Relaxed structures: Fddd TiSi2(010) on Fm-3m Cu(100)

3 cells of TiSi2(010) on 10 of Cu(100), with [10-1] along [011]; the film is strained by +4.0% and +0.5% in the plane and −0.3% along its normal. The learned potential PET-MAD placed the film on the substrate, for up to three pairs of terminations. DFT then relaxed up to 6 Å on each side of the interface, with the rest of the substrate held and the rest of the film rigid, and the same atoms of each slab alone.

The interface (70 Cu, 36 Si and 18 Ti atoms), relaxed in r2SCAN+rVV10:
124
Lattice="-5.0479 0 0 -2.5239 -12.6197 0 0 0 38.4" pbc="T T F"
Cu -5.048 -10.097 7.508
Cu -2.524 -10.097 7.508
Cu -5.048 -7.573 7.508
Cu -2.524 -7.573 7.508
Cu -5.048 -5.049 7.508
Cu -2.524 -5.049 7.508
Cu -5.048 -2.525 7.508
Cu -2.524 -2.525 7.508
Cu -2.524 -0.001 7.508
Cu 0 -0.001 7.508
Cu -6.311 -11.359 9.226
Cu -3.787 -11.359 9.226
Cu -6.311 -8.835 9.226
Cu -3.787 -8.835 9.226
Cu -3.787 -6.311 9.226
Cu -1.263 -6.311 9.226
Cu -3.787 -3.787 9.226
Cu -1.263 -3.787 9.226
Cu -3.787 -1.263 9.226
Cu -1.263 -1.263 9.226
Cu -5.047 -10.095 11.004
Cu -2.523 -10.095 11.004
Cu -5.047 -7.571 11.004
Cu -2.523 -7.571 11.004
Cu -5.047 -5.047 11.004
Cu -2.523 -5.047 11.004
Cu -5.047 -2.523 11.004
Cu -2.523 -2.523 11.004
Cu -5.047 0.001 11.004
Cu -2.523 0.001 11.004
Cu -6.31 -11.358 12.758
Cu -3.786 -11.358 12.758
Cu -6.31 -8.834 12.758
Cu -3.786 -8.834 12.758
Cu -3.786 -6.31 12.758
Cu -1.262 -6.31 12.758
Cu -3.786 -3.786 12.758
Cu -1.262 -3.786 12.758
Cu -3.786 -1.262 12.758
Cu -1.262 -1.262 12.758
Cu -5.067 -10.107 14.531
Cu -2.554 -10.097 14.522
Cu -5.05 -7.57 14.524
Cu -2.54 -7.562 14.524
Cu -2.506 -5.058 14.523
Cu -5.043 -5.05 14.524
Cu -5.029 -2.513 14.531
Cu -2.495 -2.523 14.522
Cu -5.044 -12.617 14.561
Cu -0.008 -0.004 14.561
Cu -6.351 -8.812 16.228
Cu -3.744 -3.808 16.229
Cu -6.403 -11.328 16.329
Cu -3.816 -11.321 16.344
Cu -3.81 -8.842 16.321
Cu -6.286 -6.303 16.31
Cu -3.806 -6.317 16.311
Cu -1.235 -3.78 16.319
Cu -3.7 -1.293 16.329
Cu -1.239 -1.302 16.342
Cu -5.222 -9.921 18.012
Cu -2.518 -7.59 17.985
Cu -2.523 -5.024 17.985
Cu -4.877 -2.703 18.014
Cu -5.126 -12.4 18.077
Cu -4.985 -0.222 18.075
Cu -4.964 -7.497 18.246
Cu -5.126 -5.132 18.244
Cu -2.708 -10.346 18.467
Cu -2.342 -2.273 18.471
Si -6.489 -8.614 19.702
Si -3.611 -4.01 19.702
Si -1.271 -0.008 19.874
Ti -2.523 -6.31 20.321
Ti -5.056 -10.554 20.455
Ti -5.033 -2.064 20.457
Si -5.046 -6.309 20.819
Si -2.551 -10.526 21.005
Si -2.492 -2.099 21.007
Si -3.79 -8.394 21.611
Si -1.252 -4.223 21.61
Si -3.782 0.001 21.607
Ti -6.306 -8.412 22.29
Ti -3.785 -4.211 22.291
Ti -1.259 -0.002 22.392
Si -5.051 -10.505 23.129
Si -2.524 -6.312 23.069
Si -5.045 -2.118 23.13
Si -2.526 -10.507 23.636
Si -5.05 -6.312 23.587
Si -2.527 -2.114 23.636
Ti -6.309 -12.618 24.378
Ti -3.786 -8.404 24.38
Ti -1.26 -4.213 24.38
Si -6.303 -8.421 25.09
Si -3.78 -4.215 25.09
Si -1.256 -0.008 25.09
Si -5.043 -10.525 25.746
Si -2.519 -6.319 25.746
Si -5.043 -2.112 25.746
Ti -2.52 -10.524 26.421
Ti -5.044 -6.317 26.421
Ti -2.52 -2.111 26.421
Si -3.78 -8.422 27.155
Si -1.256 -4.215 27.155
Si -3.78 -0.009 27.155
Si -3.762 -12.618 27.673
Si -6.286 -8.412 27.673
Si -3.762 -4.205 27.673
Ti -5.053 -10.529 28.478
Ti -2.529 -6.323 28.478
Ti -5.053 -2.116 28.478
Si -2.522 -10.534 29.276
Si -5.046 -6.328 29.276
Si -2.522 -2.121 29.276
Si -6.284 -12.547 29.647
Si -3.76 -8.34 29.647
Si -1.236 -4.134 29.647
Ti -6.26 -8.454 30.395
Ti -3.736 -4.247 30.395
Ti -1.212 -0.041 30.395
Si -4.328 -10.2 31.031
Si -1.804 -5.994 31.031
Si -4.328 -1.787 31.031

The strained slab of Fddd TiSi2(010) alone (36 Si and 18 Ti atoms), relaxed in r2SCAN+rVV10:
54
Lattice="-5.0479 0 0 -2.5239 -12.6197 0 0 0 25.6" pbc="T T F"
Si -3.292 -12.485 7.146
Si -5.811 -8.276 7.146
Si -3.291 -4.072 7.146
Ti -4.966 -10.589 7.782
Ti -2.442 -6.383 7.783
Ti -4.966 -2.177 7.782
Si -2.45 -10.439 8.334
Si -4.974 -6.231 8.335
Si -2.45 -2.025 8.333
Si -3.82 -8.438 8.882
Si -1.296 -4.231 8.881
Si -3.82 -0.025 8.88
Ti -6.331 -8.424 9.737
Ti -3.807 -4.217 9.737
Ti -1.283 -0.011 9.737
Si -5.019 -10.501 10.489
Si -2.494 -6.294 10.489
Si -5.018 -2.088 10.489
Si -2.519 -10.514 10.976
Si -5.042 -6.308 10.977
Si -2.518 -2.101 10.976
Ti -6.31 -12.618 11.725
Ti -3.786 -8.412 11.726
Ti -1.262 -4.205 11.725
Si -6.308 -8.416 12.473
Si -3.784 -4.209 12.473
Si -1.26 -0.003 12.473
Si -5.047 -10.52 13.13
Si -2.523 -6.313 13.13
Si -5.047 -2.107 13.13
Ti -2.524 -10.518 13.804
Ti -5.048 -6.311 13.804
Ti -2.525 -2.105 13.804
Si -3.784 -8.416 14.539
Si -1.26 -4.209 14.539
Si -3.784 -0.003 14.539
Si -3.767 -12.613 15.057
Si -6.291 -8.406 15.057
Si -3.767 -4.199 15.057
Ti -5.057 -10.524 15.862
Ti -2.533 -6.317 15.862
Ti -5.057 -2.111 15.862
Si -2.527 -10.528 16.659
Si -5.051 -6.322 16.659
Si -2.527 -2.115 16.659
Si -6.288 -12.541 17.031
Si -3.764 -8.335 17.031
Si -1.24 -4.128 17.031
Ti -6.264 -8.448 17.778
Ti -3.74 -4.242 17.778
Ti -1.216 -0.035 17.778
Si -4.332 -10.195 18.415
Si -1.808 -5.988 18.415
Si -4.332 -1.782 18.415
